Relaxed crystal structures

Ca19In8N7 (Fm-3m), relaxed in r2SCAN:
{"group": "Fm-3m", "cell": {"a": 14.675}, "sites": [["Ca", "4a", 0, 0, 0], ["Ca", "24e", 0.3337, 0, 0], ["Ca", "48h", 0, 0.1635, 0.1635], ["In", "32f", 0.3246, 0.3246, 0.3246], ["N", "4b", 0.5, 0.5, 0.5], ["N", "24e", 0.174, 0, 0]]}

Ca2Eu2In2N (I41/amd), relaxed in r2SCAN:
{"group": "I4_1/amd", "origin": 2, "cell": {"a": 5.049, "c": 28.448}, "sites": [["Ca", "8e", 0, 0.25, 0.7913], ["Eu", "8e", 0, 0.25, 0.1259], ["In", "8e", 0, 0.25, 0.2858], ["N", "4a", 0, 0.75, 0.125]]}

Ca2Eu2In2N (I41/amd), relaxed in r2SCAN:
{"group": "I4_1/amd", "origin": 2, "cell": {"a": 4.963, "c": 29.277}, "sites": [["Eu", "8e", 0, 0.25, 0.7926], ["Ca", "8e", 0, 0.25, 0.124], ["In", "8e", 0, 0.25, 0.2865], ["N", "4a", 0, 0.75, 0.125]]}

Mn3InN (Pm-3m), relaxed in PBEsol:
{"group": "Pm-3m", "cell": {"a": 3.845}, "sites": [["Mn", "3c", 0, 0.5, 0.5], ["In", "1a", 0, 0, 0], ["N", "1b", 0.5, 0.5, 0.5]]}

EuInN (P4/nmm), relaxed in r2SCAN:
{"group": "P4/nmm", "origin": 2, "cell": {"a": 3.798, "c": 7.992}, "sites": [["Eu", "2c", 0.25, 0.25, 0.1468], ["In", "2c", 0.25, 0.25, 0.5812], ["N", "2c", 0.25, 0.25, 0.849]]}

SrInN (P4/nmm), relaxed in r2SCAN:
{"group": "P4/nmm", "origin": 2, "cell": {"a": 3.882, "c": 8.301}, "sites": [["Sr", "2c", 0.25, 0.25, 0.1431], ["In", "2c", 0.25, 0.25, 0.5863], ["N", "2c", 0.25, 0.25, 0.8357]]}

CaInN (P4/nmm), relaxed in r2SCAN:
{"group": "P4/nmm", "origin": 2, "cell": {"a": 3.656, "c": 8.194}, "sites": [["Ca", "2c", 0.25, 0.25, 0.133], ["In", "2c", 0.25, 0.25, 0.593], ["N", "2c", 0.25, 0.25, 0.8455]]}

EuInN (Cmcm), relaxed in r2SCAN:
{"group": "Cmcm", "cell": {"a": 3.489, "b": 12.396, "c": 5.294}, "sites": [["Eu", "4c", 0, 0.18, 0.25], ["In", "4c", 0, 0.4391, 0.25], ["N", "4c", 0, 0.8183, 0.25]]}
